Relaxed structures: P21/c As2Se3(010) on C2/m BiSe2(100)

1 cell of As2Se3(010) on 1 of BiSe2(100), with [100] along [010]; the film is strained by +0.2% and −3.4% in the plane and +0.9% along its normal. The learned potential PET-MAD placed the film on the substrate, for up to three pairs of terminations. DFT then relaxed up to 6 Å on each side of the interface, with the rest of the substrate held and the rest of the film rigid, and the same atoms of each slab alone.

The interface (20 As, 16 Bi and 62 Se atoms), relaxed in r2SCAN+rVV10:
98
Lattice="4.1622 0 0 0 12.1382 0 0 0 64.8" pbc="T T F"
Se 0.021 0.497 6.887
Bi 1.554 4.266 7.623
Se 2.446 6.601 8.095
Bi 2.107 12.075 8.676
Se 0.016 9.944 8.846
Se 3.591 4.073 9.496
Se 0.013 1.92 10.486
Se 0.012 8.915 10.995
Bi 2.103 6.903 11.376
Se 2.044 11.706 12.076
Bi 2.081 2.245 12.615
Se 0 5.174 12.766
Se 2.081 8.134 13.848
Bi 0 11.063 13.998
Se 0 1.593 14.569
Bi 0 6.488 15.158
Se 2.081 4.425 15.498
Se 2.081 11.265 16.152
Se 2.081 9.092 17.117
Se 2.081 3.793 17.771
Bi 0 1.731 18.111
Se 0 6.626 18.699
Bi 0 9.294 19.27
Se 2.081 0.084 19.421
Se 0 3.045 20.503
Bi 2.081 5.973 20.654
Se 2.081 8.642 21.225
Bi 2.081 1.398 21.813
Se 0 11.474 22.153
Se 0 6.176 22.807
Se 0 4.003 23.773
Se 0 10.842 24.427
Bi 2.081 8.78 24.766
Se 2.081 1.536 25.355
Bi 2.081 4.205 25.926
Se 0 7.133 26.077
Se 2.081 10.094 27.158
Bi 0 0.884 27.309
Se 4.12 3.556 27.859
Bi 0.077 8.422 28.494
Se 2.117 6.361 28.84
Se 2.055 1.109 29.515
Se 1.197 11.194 30.405
Se 2.015 5.318 30.986
Bi 4.039 3.222 31.126
Se 0.456 8.403 31.832
Bi 2.511 10.056 32.568
Se 1.926 2.851 33.028
Se 0.546 11.741 34.596
Se 0.616 6.078 34.664
As 2.19 1.207 35.587
As 2.189 4.46 35.58
Se 2.81 8.835 35.575
Se 0.768 2.814 36.743
As 0.103 7.179 36.742
As 0.071 10.531 36.657
Se 2.656 12.103 37.603
Se 2.689 5.616 37.721
Se 2.622 9.13 39.576
Se 2.625 2.449 39.875
As 1.115 7.419 40.47
As 1.078 4.11 40.704
Se 0.424 11.902 40.683
Se 2.506 5.827 41.717
As 3.161 10.177 41.69
As 3.196 1.361 41.929
Se 0.543 8.515 42.52
Se 0.545 3.068 42.822
Se 0.739 11.59 44.618
Se 0.746 6.125 44.916
As 2.243 1.159 45.514
Se 2.942 8.819 45.716
As 2.292 4.467 45.751
As 0.212 10.535 46.731
Se 0.859 2.753 46.765
As 0.162 7.222 46.962
Se 2.825 0.057 47.558
Se 2.821 5.517 47.867
Se 2.622 9.13 49.647
Se 2.625 2.449 49.946
As 1.115 7.419 50.541
As 1.078 4.11 50.775
Se 0.424 11.902 50.754
Se 2.506 5.827 51.788
As 3.161 10.177 51.761
As 3.196 1.361 52
Se 0.543 8.515 52.592
Se 0.545 3.068 52.892
Se 0.867 11.62 54.769
Se 0.874 6.176 54.953
As 2.375 1.194 55.674
As 2.412 4.496 55.804
Se 3.044 8.877 55.851
Se 0.973 2.807 56.849
As 0.324 10.57 56.862
As 0.296 7.23 57.014
Se 2.956 0.119 57.725
Se 2.932 5.544 57.89

The strained slab of P21/c As2Se3(010) alone (20 As and 30 Se atoms), relaxed in r2SCAN+rVV10:
50
Lattice="4.1622 0 0 0 12.1382 0 0 0 38.4" pbc="T T F"
Se 0.851 11.56 7.556
Se 0.879 6.178 7.73
As 2.351 1.129 8.413
As 2.383 4.467 8.587
Se 3.061 8.848 8.578
Se 0.968 2.775 9.627
As 0.313 10.532 9.654
As 0.278 7.237 9.78
Se 2.942 0.084 10.475
Se 2.948 5.504 10.675
Se 2.618 9.111 12.541
Se 2.62 2.429 12.84
As 1.111 7.4 13.435
Se 0.419 11.883 13.649
As 1.074 4.091 13.669
Se 2.502 5.808 14.682
As 3.157 10.158 14.655
As 3.192 1.342 14.894
Se 0.539 8.495 15.486
Se 0.541 3.049 15.787
Se 0.735 11.571 17.583
Se 0.742 6.106 17.881
As 2.239 1.14 18.479
As 2.288 4.448 18.716
Se 2.937 8.8 18.681
Se 0.855 2.734 19.73
As 0.208 10.516 19.696
As 0.157 7.203 19.927
Se 2.821 0.037 20.523
Se 2.817 5.498 20.832
Se 2.618 9.111 22.612
Se 2.62 2.429 22.911
As 1.111 7.4 23.506
As 1.074 4.091 23.74
Se 0.419 11.883 23.719
As 3.157 10.158 24.726
Se 2.502 5.808 24.753
As 3.192 1.342 24.965
Se 0.539 8.495 25.557
Se 0.541 3.049 25.858
Se 0.863 11.601 27.735
Se 0.87 6.157 27.919
As 2.371 1.175 28.639
As 2.408 4.477 28.769
Se 3.04 8.858 28.816
Se 0.969 2.788 29.814
As 0.319 10.551 29.827
As 0.291 7.211 29.979
Se 2.952 0.1 30.69
Se 2.928 5.525 30.855
